Relaxed point defects in Cd4Se3Te2Zn (R3m)

Each is one defect in a periodic cell, named by the atoms that it adds and removes. Nearby atoms may have rearranged, and its site needn't be the most stable one. Unless it was free, the lattice is the bulk crystal's, which may come from another functional.

One Se vacancy (Cd28Se20Te14Zn7, charge +2), relaxed in r2SCAN:
69
Lattice="-8.7857 -7.6086 0 2.1964 -11.4129 0 0 -2.5362 17.961" pbc="T T T"
Cd -4.399 -15.204 0.015
Cd -6.586 -11.416 -0.001
Cd 0.012 -7.607 0.002
Se -6.588 -19.054 2.616
Se -6.587 -11.431 2.642
Se -2.176 -11.4 2.619
Se -4.392 -7.615 2.63
Se 0.017 -7.602 2.646
Se -2.214 -3.796 2.628
Se -4.406 -15.211 2.657
Cd -6.589 -16.54 3.418
Cd -4.351 -12.662 3.428
Cd -6.579 -8.892 3.428
Cd -2.188 -8.87 3.428
Cd -4.4 -5.085 3.427
Cd -0.031 -5.057 3.429
Cd 0 -12.686 3.456
Se -6.594 -16.539 6.123
Se -4.346 -12.667 6.131
Se 0 -12.684 6.124
Se -2.219 -8.897 6.099
Se -6.591 -8.848 6.1
Se -4.36 -5.088 6.102
Se -0.029 -5.047 6.132
Cd -6.58 -13.962 6.311
Cd -4.338 -17.738 6.93
Cd -2.16 -14 6.927
Cd -0.051 -10.156 6.922
Cd -4.433 -10.118 6.927
Cd -2.194 -6.399 6.931
Cd 0.024 -2.493 6.92
Se -4.434 -17.811 9.605
Se -2.119 -13.959 9.603
Se -0.039 -10.186 9.598
Se -4.323 -10.142 9.603
Se -2.25 -6.291 9.608
Se -0.01 -2.478 9.599
Cd -4.41 -7.615 10.509
Cd -6.654 -18.987 10.576
Cd -2.194 -11.479 10.569
Cd -2.118 -3.783 10.578
Cd -3.804 -15.564 10.746
Cd -6.569 -10.746 10.751
Cd -0.592 -7.93 10.752
Te -4.387 -7.614 13.348
Te -6.583 -19.043 13.371
Te -4.408 -15.208 13.405
Te -0.026 -15.21 13.378
Te -6.584 -11.417 13.408
Te -2.178 -11.396 13.365
Te 0.009 -7.596 13.408
Zn -6.588 -16.543 14.217
Zn -2.204 -16.513 14.248
Zn -4.337 -12.654 14.219
Zn 0.005 -12.679 14.229
Zn -0.038 -5.044 14.216
Zn -6.563 -8.868 14.256
Zn -2.198 -8.878 14.253
Te -6.588 -16.48 16.832
Te -4.396 -12.682 16.832
Te 0.002 -12.671 16.841
Te 0.007 -5.073 16.83
Te -2.198 -16.487 16.855
Te -6.589 -8.858 16.863
Te -2.199 -8.879 16.861
Cd -2.192 -13.943 17.941
Cd -0.003 -2.541 17.938
Cd -4.398 -10.154 17.955
Cd -2.186 -6.337 17.95

One Se vacancy (Cd28Se20Te14Zn7, charge -2), relaxed in r2SCAN:
69
Lattice="-8.7857 -7.6086 0 2.1964 -11.4129 0 0 -2.5362 17.961" pbc="T T T"
Cd -2.131 -11.381 0.007
Cd -4.408 -15.318 0.052
Cd -2.122 -3.723 0.06
Cd -8.335 -7.845 0.993
Se -6.579 -11.454 2.62
Se -2.358 -11.478 2.649
Se -0.04 -7.561 2.638
Se -4.303 -7.462 2.617
Se -4.637 -15.503 2.686
Se -2.164 -3.437 2.697
Cd -6.696 -8.736 3.028
Cd -4.509 -12.928 3.404
Cd 0.24 -11.978 3.387
Cd 1.724 -9.57 3.382
Cd -2.224 -8.907 3.404
Cd -0.091 -4.993 3.382
Cd -4.358 -4.88 3.386
Se -6.603 -8.862 5.868
Se -6.61 -16.526 6.059
Se -4.396 -12.709 6.101
Se 0.008 -12.668 6.086
Se -2.195 -8.891 6.117
Se -4.39 -5.059 6.096
Se 0.004 -5.068 6.094
Cd -4.408 -17.797 6.877
Cd -6.592 -14.002 6.907
Cd -4.446 -10.135 6.86
Cd -2.191 -6.342 6.93
Cd 0.035 -2.501 6.882
Cd -2.163 -13.94 6.95
Cd 0.015 -10.171 6.999
Se -4.395 -17.775 9.586
Se -6.586 -13.961 9.606
Se -2.193 -13.946 9.645
Se -4.386 -10.154 9.58
Se -2.198 -6.33 9.628
Se 0.015 -2.541 9.59
Se -0.006 -10.139 9.679
Cd -6.584 -19.043 10.513
Cd -4.392 -15.242 10.488
Cd -6.576 -11.422 10.487
Cd -4.395 -7.624 10.492
Cd 0.003 -7.592 10.523
Cd -2.18 -3.793 10.522
Cd -2.2 -11.418 10.551
Te -4.384 -15.218 13.339
Te -6.577 -11.415 13.331
Te -4.394 -7.621 13.344
Te -6.595 -19.036 13.36
Te -2.151 -11.425 13.415
Te 0.018 -7.583 13.368
Te -2.201 -3.798 13.382
Zn -6.57 -16.498 14.218
Zn -2.201 -16.508 14.245
Zn -4.378 -12.68 14.233
Zn -6.586 -8.892 14.25
Zn -2.178 -8.866 14.221
Zn 0.01 -5.051 14.28
Zn 0.055 -12.713 14.414
Te -6.589 -16.514 16.84
Te -2.142 -8.815 16.849
Te -2.228 -16.514 16.878
Te -4.365 -12.656 16.859
Te -6.716 -8.965 16.87
Te 0.028 -4.909 16.904
Te 0.272 -12.866 17.053
Cd -6.618 -13.964 17.931
Cd -4.393 -10.051 17.927
Cd -0.015 -10.265 17.954

One Se vacancy (Cd28Se20Te14Zn7, charge +1, atomic moments summing to 0.5 μB), relaxed in r2SCAN:
69
Lattice="-8.7857 -7.6086 0 2.1964 -11.4129 0 0 -2.5362 17.961" pbc="T T T"
Cd -4.396 -15.204 0.02
Cd -6.585 -11.415 0.003
Cd -4.395 -7.616 0.001
Cd 0.012 -7.607 0.009
Se -6.586 -19.053 2.612
Se -6.586 -11.431 2.635
Se -2.176 -11.402 2.615
Se -4.392 -7.616 2.626
Se 0.014 -7.603 2.642
Se -2.212 -3.799 2.623
Se -4.405 -15.213 2.651
Cd -6.588 -16.539 3.432
Cd -4.353 -12.664 3.443
Cd -6.579 -8.894 3.438
Cd -2.188 -8.873 3.439
Cd -4.399 -5.085 3.438
Cd -0.027 -5.059 3.445
Cd 0.002 -12.687 3.463
Se -6.597 -16.548 6.121
Se -4.34 -12.665 6.13
Se 0.003 -12.683 6.119
Se -6.588 -8.854 6.098
Se -2.217 -8.892 6.1
Se -4.368 -5.089 6.101
Se -0.032 -5.044 6.133
Cd -6.579 -13.964 6.34
Cd -4.346 -17.743 6.928
Cd -2.157 -13.998 6.923
Cd -0.049 -10.157 6.92
Cd -4.426 -10.122 6.922
Cd -2.194 -6.391 6.926
Cd 0.024 -2.496 6.914
Se -4.438 -17.815 9.609
Se -2.128 -13.947 9.605
Se -0.031 -10.184 9.602
Se -4.32 -10.139 9.604
Se -2.248 -6.287 9.609
Se -0.015 -2.488 9.599
Cd -4.407 -7.611 10.496
Cd -6.649 -18.998 10.559
Cd -2.191 -11.471 10.554
Cd -2.133 -3.781 10.559
Cd -3.824 -15.553 10.726
Cd -6.569 -10.754 10.732
Cd -0.57 -7.917 10.732
Te -6.586 -19.043 13.373
Te -4.411 -15.209 13.41
Te -0.028 -15.209 13.38
Te -6.584 -11.418 13.41
Te -2.179 -11.396 13.367
Te -4.389 -7.613 13.353
Te 0.008 -7.597 13.414
Zn -6.589 -16.544 14.22
Zn -2.204 -16.511 14.249
Zn -4.337 -12.656 14.22
Zn 0.004 -12.68 14.229
Zn -0.039 -5.044 14.216
Zn -6.566 -8.868 14.253
Zn -2.201 -8.879 14.252
Te -6.588 -16.482 16.834
Te -4.394 -12.68 16.833
Te 0.002 -12.672 16.841
Te 0.007 -5.072 16.829
Te -2.196 -16.485 16.856
Te -6.588 -8.859 16.86
Te -2.198 -8.879 16.86
Cd -2.191 -13.942 17.948
Cd -0.001 -2.542 17.946
Cd -2.185 -6.338 17.957

One Se vacancy (Cd28Se20Te14Zn7, charge -1, atomic moments summing to 0.5 μB), relaxed in r2SCAN:
69
Lattice="-8.7857 -7.6086 0 2.1964 -11.4129 0 0 -2.5362 17.961" pbc="T T T"
Cd -4.39 -15.291 0.03
Cd -2.116 -3.747 0.035
Cd -8.564 -7.717 0.965
Se -2.27 -11.46 2.647
Se -6.604 -11.42 2.604
Se -0.015 -7.631 2.636
Se -4.363 -7.482 2.612
Se -4.607 -15.415 2.673
Se -2.145 -3.536 2.686
Cd -6.715 -8.745 3.119
Cd -6.887 -17.091 3.315
Cd 0.27 -12.186 3.334
Cd -4.477 -12.83 3.424
Cd -2.248 -8.892 3.426
Cd -0.051 -5.056 3.419
Cd -4.381 -4.902 3.409
Se -6.621 -8.856 5.895
Se -6.619 -16.554 6.002
Se 0.03 -12.643 6.032
Se -4.407 -12.695 6.104
Se -2.214 -8.882 6.121
Se -0.008 -5.079 6.107
Se -4.396 -5.05 6.102
Cd -4.411 -17.782 6.896
Cd -6.599 -14.017 6.894
Cd -2.162 -13.92 6.925
Cd -4.453 -10.127 6.894
Cd 0.02 -2.512 6.902
Cd -0.003 -10.154 7
Cd -2.21 -6.342 6.965
Se -4.396 -17.769 9.59
Se -6.586 -13.971 9.59
Se -2.181 -13.936 9.617
Se -4.396 -10.154 9.599
Se 0.009 -2.541 9.595
Se -0.001 -10.131 9.672
Se -2.21 -6.338 9.652
Cd -6.584 -19.039 10.513
Cd -4.379 -15.231 10.474
Cd -6.586 -11.434 10.488
Cd -2.196 -11.415 10.542
Cd -4.409 -7.629 10.519
Cd 0.005 -7.585 10.535
Cd -2.185 -3.796 10.523
Te -4.375 -15.222 13.327
Te -6.58 -11.418 13.347
Te -6.586 -19.037 13.366
Te -2.147 -11.428 13.405
Te -4.407 -7.642 13.377
Te 0.018 -7.573 13.385
Te -2.194 -3.808 13.385
Zn -6.567 -16.493 14.203
Zn -2.196 -16.519 14.229
Zn -4.37 -12.688 14.212
Zn -2.173 -8.875 14.209
Zn -6.605 -8.91 14.289
Zn 0.015 -5.04 14.302
Zn 0.059 -12.717 14.366
Te -6.582 -16.509 16.831
Te -4.354 -12.658 16.844
Te -2.143 -8.829 16.845
Te -2.206 -16.513 16.868
Te -6.736 -8.977 16.946
Te 0.245 -12.847 17.03
Te 0.035 -4.879 16.964
Cd -6.6 -13.964 17.907
Cd -0.004 -10.249 17.941
Cd -4.385 -10.068 17.916
Cd -2.136 -13.925 17.954

One Te vacancy (Cd28Se21Te13Zn7, charge +2), relaxed in r2SCAN:
69
Lattice="-8.7857 -7.6086 0 2.1964 -11.4129 0 0 -2.5362 17.961" pbc="T T T"
Cd -2.107 -11.343 0.032
Cd -2.266 -3.778 0.032
Cd -0.007 -0.112 0.037
Cd -3.989 -15.449 0.209
Cd -6.569 -10.974 0.228
Cd -0.401 -7.817 0.225
Se -2.167 -11.376 2.649
Se -4.396 -7.611 2.588
Se -6.578 -19.069 2.651
Se -4.412 -15.211 2.723
Se -6.584 -11.432 2.741
Se 0.015 -7.594 2.737
Se -2.243 -3.799 2.65
Cd -6.588 -16.564 3.528
Cd -4.323 -12.652 3.533
Cd -0.003 -12.686 3.534
Cd -0.062 -5.034 3.536
Cd -6.556 -8.858 3.565
Cd -2.229 -8.86 3.562
Cd -4.397 -5.114 3.557
Se -6.591 -16.491 6.161
Se -4.387 -12.682 6.165
Se 0 -12.68 6.165
Se -6.587 -8.873 6.19
Se -2.205 -8.873 6.187
Se -4.396 -5.078 6.181
Se -0.004 -5.073 6.166
Cd -4.397 -17.753 7.01
Cd -6.587 -13.954 6.981
Cd -2.189 -13.952 6.994
Cd -4.393 -10.155 7.009
Cd 0 -10.149 6.995
Cd -2.196 -6.338 7.005
Cd -0.004 -2.542 6.99
Se -6.591 -13.953 9.642
Se -2.18 -13.942 9.648
Se -0.004 -2.556 9.645
Se -4.397 -17.75 9.665
Se -4.395 -10.146 9.661
Se 0 -10.142 9.653
Se -2.213 -6.328 9.657
Cd -6.592 -19.049 10.43
Cd -4.373 -15.205 10.436
Cd -0.018 -7.6 10.434
Cd -6.587 -11.421 10.46
Cd -2.196 -11.413 10.465
Cd -4.396 -7.615 10.469
Cd -2.195 -3.805 10.497
Te -6.595 -19.058 13.307
Te -4.357 -15.202 13.314
Te -6.596 -11.378 13.319
Te -2.225 -11.436 13.321
Te -4.367 -7.615 13.33
Te -0.034 -7.591 13.313
Te -2.194 -3.803 13.354
Zn -6.584 -16.491 13.515
Zn -2.171 -16.525 14.141
Zn -4.437 -12.666 14.132
Zn -0.039 -12.68 14.13
Zn -6.543 -8.853 14.14
Zn -2.193 -8.935 14.133
Zn 0.033 -5.05 14.128
Te -2.247 -16.401 16.802
Te -4.364 -12.74 16.792
Te 0.105 -12.641 16.793
Te -6.677 -8.869 16.797
Te -2.19 -8.838 16.795
Te -0.012 -5.184 16.793
Cd -4.426 -10.155 17.893

One Te vacancy (Cd28Se21Te13Zn7, charge -2), relaxed in r2SCAN:
69
Lattice="-8.7857 -7.6086 0 2.1964 -11.4129 0 0 -2.5362 17.961" pbc="T T T"
Cd -6.834 -12.217 0.022
Cd 0.554 -7.054 0.032
Se -4.437 -15.197 2.38
Se -6.59 -18.991 2.605
Se -2.237 -11.402 2.587
Se -4.42 -7.588 2.61
Se -2.231 -3.804 2.599
Se -6.608 -11.424 2.661
Se -0.013 -7.619 2.675
Cd -6.513 -16.411 3.443
Cd -4.423 -12.786 3.424
Cd -0.014 -12.663 3.389
Cd -6.605 -8.888 3.435
Cd -2.219 -8.878 3.448
Cd -4.521 -4.994 3.385
Cd -0.021 -5.084 3.483
Se -6.571 -16.495 6.142
Se -4.379 -12.698 6.13
Se 0.019 -12.665 6.091
Se -6.58 -8.883 6.134
Se -2.211 -8.881 6.147
Se -4.383 -5.072 6.096
Se -0.012 -5.086 6.167
Cd -4.365 -17.761 6.989
Cd -6.58 -13.961 6.995
Cd -2.161 -13.952 6.96
Cd -4.393 -10.171 7.002
Cd 0.002 -10.139 6.987
Cd -2.209 -6.35 7.02
Cd 0.004 -2.543 6.973
Se -2.112 -13.943 9.63
Se 0.028 -2.587 9.639
Se -4.349 -17.773 9.656
Se -6.572 -13.968 9.668
Se -4.364 -10.165 9.683
Se 0.014 -10.151 9.665
Se -2.155 -6.367 9.704
Cd -6.565 -19.065 10.486
Cd -4.323 -15.21 10.474
Cd -6.56 -11.437 10.568
Cd -2.165 -11.436 10.595
Cd -4.358 -7.628 10.594
Cd 0.049 -7.641 10.643
Cd -2.156 -3.829 10.597
Te -6.529 -19.087 13.286
Te -4.304 -15.218 13.275
Te -6.548 -11.449 13.404
Te -2.175 -11.449 13.441
Te -4.332 -7.616 13.431
Te -2.12 -3.807 13.442
Te 0.142 -7.703 13.493
Zn -2.142 -16.455 14.292
Zn -4.372 -12.761 14.308
Zn 0.091 -12.661 14.309
Zn -6.552 -8.925 14.29
Zn -2.133 -8.902 14.319
Zn 0.059 -5.145 14.308
Zn -6.348 -16.618 14.383
Cd -5.392 -17.136 16.729
Te -2.444 -16.405 16.898
Te -4.708 -12.874 16.941
Te 0.105 -12.374 16.949
Te -6.625 -8.597 16.894
Te 0.014 -5.188 16.944
Te -2.135 -9.007 16.953
Cd -2.183 -13.762 17.842
Cd -8.738 -10.155 17.869
Cd -4.529 -10.205 17.889
Cd -2.398 -6.36 17.861

One Cd vacancy (Cd27Se21Te14Zn7, charge -2), loosely relaxed in r2SCAN:
69
Lattice="-8.7857 -7.6086 0 2.1964 -11.4129 0 0 -2.5362 17.961" pbc="T T T"
Se -6.589 -19.029 2.411
Se -4.414 -15.231 2.603
Se -6.587 -11.394 2.599
Se -2.178 -11.426 2.609
Se -4.406 -7.616 2.604
Se 0.016 -7.62 2.597
Se -2.195 -3.792 2.601
Cd -6.591 -16.618 3.41
Cd -4.392 -12.688 3.4
Cd 0.111 -12.63 3.414
Cd -2.192 -8.881 3.41
Cd -6.692 -8.82 3.414
Cd -4.393 -5.075 3.411
Cd 0.005 -5.078 3.408
Se -6.59 -16.484 6.115
Se -4.394 -12.683 6.103
Se -0.003 -12.684 6.117
Se -6.585 -8.88 6.118
Se -2.193 -8.877 6.111
Se -4.397 -5.074 6.112
Se -0.003 -5.07 6.11
Cd -4.398 -17.761 6.978
Cd -6.59 -13.951 6.969
Cd -2.198 -13.953 6.972
Cd -4.387 -10.151 6.974
Cd 0.008 -10.151 6.978
Cd -2.197 -6.343 6.974
Cd 0.002 -2.533 6.98
Se -6.593 -13.944 9.643
Se -2.198 -13.948 9.645
Se -4.39 -10.148 9.649
Se -2.204 -6.339 9.649
Se -4.396 -17.752 9.651
Se 0.001 -10.14 9.653
Se -0.002 -2.537 9.651
Cd -4.395 -15.215 10.543
Cd -0.002 -7.604 10.55
Cd -6.59 -19.025 10.564
Cd -6.589 -11.412 10.564
Cd -2.19 -11.417 10.557
Cd -4.397 -7.615 10.555
Cd -2.197 -3.805 10.564
Te -6.59 -19.038 13.381
Te -4.398 -15.219 13.37
Te -6.6 -11.41 13.384
Te -2.185 -11.421 13.386
Te -4.405 -7.611 13.387
Te -0.008 -7.605 13.38
Te -2.181 -3.802 13.382
Zn -6.596 -16.514 14.234
Zn -2.173 -16.478 14.237
Zn -4.398 -12.677 14.242
Zn -2.201 -8.884 14.238
Zn -0.006 -12.684 14.372
Zn -6.567 -8.878 14.374
Zn 0.007 -5.107 14.37
Te -6.596 -16.461 16.861
Te -2.211 -16.508 16.865
Te 0.282 -12.864 16.938
Te -4.36 -12.658 16.871
Te -6.891 -9.045 16.938
Te -2.187 -8.87 16.867
Te 0.004 -4.742 16.929
Cd -4.398 -17.908 17.865
Cd -6.702 -13.867 17.862
Cd -2.073 -13.886 17.875
Cd -0.002 -10.31 17.857
Cd -4.518 -10.034 17.869
Cd -2.048 -6.272 17.862

One interstitial Se atom (Cd28Se22Te14Zn7, charge -2), relaxed in r2SCAN:
71
Lattice="-8.7857 -7.6086 0 2.1964 -11.4129 0 0 -2.5362 17.961" pbc="T T T"
Cd -6.603 -11.405 0.023
Cd -2.188 -11.413 0.024
Cd 0.02 -7.61 0.021
Cd -2.205 -3.817 0.018
Se -4.365 -14.922 2.463
Se 1.931 -11.556 2.474
Se -4.148 -7.766 2.463
Se -2.197 -11.405 2.641
Se -6.67 -11.292 2.644
Se 0.149 -7.594 2.644
Se -2.256 -3.937 2.64
Cd -0.104 -12.82 3.45
Cd -4.456 -12.536 3.447
Cd -6.501 -16.522 3.534
Cd -2.035 -8.883 3.453
Cd -6.618 -8.792 3.546
Cd -4.455 -5.131 3.534
Cd 0.004 -5.069 3.495
Se -6.582 -6.34 4.332
Se -4.338 -12.754 6.126
Se 0.034 -12.597 6.126
Se -2.293 -8.897 6.129
Se 0.003 -5.077 6.143
Se -6.792 -16.36 6.345
Se -6.619 -9.124 6.345
Se -4.177 -4.962 6.343
Cd -4.392 -17.768 6.92
Cd -6.584 -13.874 7.024
Cd -2.084 -13.888 7.025
Cd -4.406 -10.275 7.024
Cd -0.11 -10.084 7.032
Cd -2.125 -6.389 7.018
Cd -0.083 -2.587 7.033
Se -4.397 -17.758 9.604
Se -6.576 -13.894 9.699
Se -2.206 -13.917 9.702
Se -0.024 -10.174 9.707
Se -4.374 -10.149 9.702
Se -2.173 -6.369 9.697
Se -0.045 -2.549 9.709
Cd -6.578 -19.023 10.486
Cd -4.395 -15.233 10.458
Cd -6.595 -11.369 10.525
Cd -4.403 -7.604 10.484
Cd 0.038 -7.626 10.472
Cd -2.232 -3.829 10.502
Cd -2.207 -11.412 10.573
Te -6.579 -19.025 13.335
Te -4.392 -15.242 13.301
Te -4.406 -7.607 13.335
Te 0.004 -7.61 13.301
Te -2.184 -3.79 13.33
Te -6.593 -11.4 13.36
Te -2.224 -11.411 13.38
Zn -6.596 -16.487 14.158
Zn -2.17 -16.478 14.154
Zn -4.413 -12.728 14.17
Zn -0.001 -12.664 14.165
Zn -2.187 -8.859 14.163
Zn 0.007 -5.093 14.16
Zn -6.585 -8.882 14.251
Te -6.62 -16.454 16.773
Te -2.147 -16.457 16.767
Te -4.402 -12.743 16.782
Te -0.028 -12.651 16.781
Te -2.151 -8.858 16.776
Te -0.014 -5.115 16.775
Te -6.582 -8.868 16.867
Cd -4.382 -17.669 17.872
Cd -4.321 -10.192 17.87
Cd -0.051 -2.573 17.882

One interstitial Se atom (Cd28Se22Te14Zn7, charge -1, atomic moments summing to 0.7 μB), relaxed in r2SCAN:
71
Lattice="-8.7857 -7.6086 0 2.1964 -11.4129 0 0 -2.5362 17.961" pbc="T T T"
Cd -2.2 -11.392 0.002
Cd -0.005 -7.598 -0.002
Se -4.395 -14.916 2.464
Se 1.924 -11.513 2.462
Se -2.24 -11.354 2.628
Se -6.7 -11.325 2.626
Se -4.298 -7.682 2.601
Se 0.053 -7.6 2.631
Se -2.242 -3.871 2.629
Cd -6.516 -16.489 3.381
Cd -0.139 -12.755 3.445
Cd -4.475 -12.515 3.452
Cd -2.124 -8.856 3.522
Cd -0.025 -5.083 3.502
Cd -6.771 -8.865 3.584
Cd -4.434 -4.984 3.579
Se -6.565 -6.34 4.322
Se -4.298 -12.757 6.115
Se 0.074 -12.65 6.112
Se 0.059 -5.132 6.146
Se -6.634 -16.449 6.201
Se -2.222 -8.918 6.179
Se -6.587 -9.138 6.329
Se -4.137 -4.978 6.337
Cd -4.251 -17.839 6.973
Cd -6.507 -13.94 6.985
Cd -2.061 -13.893 7.048
Cd -4.363 -10.288 7.045
Cd -0.001 -10.138 6.98
Cd -0.046 -2.639 7.049
Cd -2.079 -6.404 7.056
Se -4.378 -17.757 9.631
Se -6.575 -13.936 9.656
Se -2.192 -13.915 9.706
Se -4.371 -10.159 9.706
Se 0.013 -10.163 9.654
Se -2.171 -6.374 9.716
Se -0.027 -2.563 9.707
Cd -6.57 -19.033 10.485
Cd -4.384 -15.221 10.481
Cd -6.586 -11.41 10.514
Cd -4.394 -7.619 10.512
Cd 0.037 -7.635 10.495
Cd -2.221 -3.83 10.514
Cd -2.174 -11.395 10.552
Te -6.585 -19.024 13.329
Te -4.398 -15.221 13.322
Te -0.01 -7.619 13.321
Te -2.191 -3.791 13.337
Te -6.595 -11.412 13.351
Te -2.22 -11.405 13.366
Te -4.407 -7.605 13.352
Zn -6.597 -16.49 14.149
Zn -2.181 -16.473 14.156
Zn -4.407 -12.7 14.189
Zn -0.006 -12.664 14.154
Zn -6.591 -8.89 14.221
Zn -2.202 -8.872 14.184
Zn 0.001 -5.093 14.151
Te -6.643 -16.445 16.77
Te -2.164 -16.443 16.777
Te -4.413 -12.68 16.82
Te -0.041 -12.641 16.773
Te -6.62 -8.851 16.849
Te -2.214 -8.876 16.813
Te -0.03 -5.115 16.771
Cd 2.123 -13.987 17.847
Cd -4.403 -17.658 17.85
Cd -6.611 -13.931 17.957
Cd -4.415 -10.141 17.958
Cd -2.22 -6.352 17.957

One interstitial Te atom (Cd28Se21Te15Zn7, charge -2), loosely relaxed in r2SCAN:
71
Lattice="-8.7857 -7.6086 0 2.1964 -11.4129 0 0 -2.5362 17.961" pbc="T T T"
Cd -2.199 -3.858 0.014
Cd -0.001 -0.046 0.002
Cd -6.553 -11.457 0.14
Cd -2.258 -11.525 0.088
Cd -4.383 -7.646 0.117
Se -4.523 -15.325 2.24
Se -6.596 -19.098 2.632
Se -0.04 -7.655 2.591
Se -2.191 -3.881 2.646
Se -6.417 -11.563 2.742
Se -2.249 -11.528 2.707
Se -4.401 -7.661 2.752
Cd -6.569 -16.517 3.398
Cd -4.505 -5.07 3.411
Cd 0.069 -5.104 3.397
Cd -0.015 -12.743 3.5
Cd -6.621 -9.027 3.535
Cd -2.17 -8.974 3.545
Cd -4.174 -13.093 3.882
Se -3.339 -15.206 5.411
Se -6.821 -16.297 6.065
Se -6.934 -8.772 6.123
Se 0.198 -5.076 6.064
Se -0.006 -12.801 6.16
Se -1.939 -9.053 6.15
Se -4.449 -11.979 6.363
Cd -6.279 -13.769 6.939
Cd -4.775 -17.574 6.987
Cd 0.135 -10.342 7.031
Cd -0.06 -2.652 7.041
Cd -2.365 -13.545 7.126
Cd -4.48 -9.354 7.149
Cd -1.526 -6.614 7.177
Te -4.257 -6.403 7.254
Se -6.452 -13.94 9.617
Se -2.124 -13.985 9.731
Se -0.03 -10.208 9.694
Se 0.052 -2.541 9.694
Se -4.683 -17.733 9.78
Se -4.381 -10.062 9.781
Se -1.784 -6.375 9.874
Cd -4.353 -7.367 10.058
Cd -4.334 -15.244 10.548
Cd -6.528 -11.428 10.491
Cd -2.246 -11.433 10.538
Cd -2.082 -3.845 10.531
Cd 0.309 -7.724 10.625
Cd -6.712 -19.088 10.676
Te -4.387 -7.618 13.146
Te -6.57 -11.489 13.339
Te -4.374 -15.26 13.393
Te -2.196 -11.46 13.392
Te 0.012 -7.661 13.422
Te -2.174 -3.837 13.382
Te -6.603 -19.093 13.48
Zn -6.497 -8.937 14.1
Zn -2.265 -8.893 14.14
Zn -2.16 -16.586 14.155
Zn -6.584 -16.528 14.2
Zn -4.377 -12.742 14.238
Zn 0.026 -5.116 14.228
Zn -0.014 -12.745 14.281
Te -6.561 -9.045 16.733
Te -6.655 -16.461 16.802
Te -2.179 -16.538 16.784
Te -2.251 -8.915 16.8
Te -0.054 -12.758 16.908
Te -4.396 -12.713 16.887
Te 0.029 -5.143 16.877
Cd -4.455 -17.873 17.638
Cd -0.031 -10.178 17.924

Se in place of one Cd atom (Cd27Se22Te14Zn7, charge +2), relaxed in r2SCAN:
70
Lattice="-8.7857 -7.6086 0 2.1964 -11.4129 0 0 -2.5362 17.961" pbc="T T T"
Cd -4.506 -15.151 0.077
Cd -2.219 -11.541 0.066
Cd -6.467 -11.36 0.051
Cd -4.356 -7.588 0.054
Cd 0.018 -7.613 0.065
Cd -2.236 -3.777 0.088
Se -6.592 -19.024 2.695
Se -4.407 -15.22 2.674
Se -6.593 -11.397 2.654
Se -2.203 -11.415 2.667
Se -4.404 -7.589 2.659
Se -0.005 -7.619 2.669
Se -2.185 -3.788 2.683
Cd -6.597 -16.483 3.546
Cd -4.404 -12.679 3.53
Cd -6.577 -8.875 3.542
Cd -2.212 -8.875 3.519
Cd -4.389 -5.062 3.528
Cd 0.011 -5.08 3.52
Cd -0.015 -12.674 3.552
Se -6.589 -16.493 6.177
Se -4.4 -12.679 6.165
Se 0.001 -12.674 6.182
Se -6.588 -8.874 6.175
Se -2.201 -8.875 6.156
Se -4.39 -5.063 6.165
Se 0 -5.075 6.159
Cd -4.38 -17.751 7.001
Cd -6.592 -13.956 6.992
Cd -2.202 -13.943 6.999
Cd -4.387 -10.148 7
Cd -0.008 -10.139 7.006
Cd -2.196 -6.344 6.994
Cd 0.002 -2.543 6.992
Se -4.391 -17.752 9.661
Se -6.59 -13.961 9.652
Se -2.2 -13.942 9.658
Se -4.384 -10.149 9.661
Se -0.005 -10.135 9.665
Se -2.206 -6.349 9.658
Se -0.004 -2.539 9.655
Cd -6.592 -19.021 10.447
Cd -6.585 -11.424 10.428
Cd -2.203 -3.813 10.445
Cd -4.387 -15.219 10.474
Cd -2.188 -11.416 10.489
Cd -4.4 -7.62 10.478
Cd -0.003 -7.602 10.478
Te -6.604 -18.999 13.316
Te -4.394 -15.214 13.332
Te -6.558 -11.429 13.298
Te -2.228 -3.82 13.312
Te -2.185 -11.4 13.359
Te -4.405 -7.624 13.356
Te -0.014 -7.593 13.355
Zn -6.624 -8.909 14.01
Zn 0.006 -5.034 14.001
Zn -6.583 -16.469 14.147
Zn 0.023 -12.709 14.052
Zn -2.222 -16.504 14.151
Zn -4.359 -12.7 14.154
Zn -2.199 -8.873 14.179
Te 0.013 -5.034 16.747
Te -2.248 -16.576 16.812
Te -6.648 -16.414 16.808
Te -0.003 -12.734 16.781
Te -4.299 -12.632 16.814
Te -6.635 -8.882 16.753
Te -2.168 -8.837 16.841
Se -8.742 -10.182 17.785
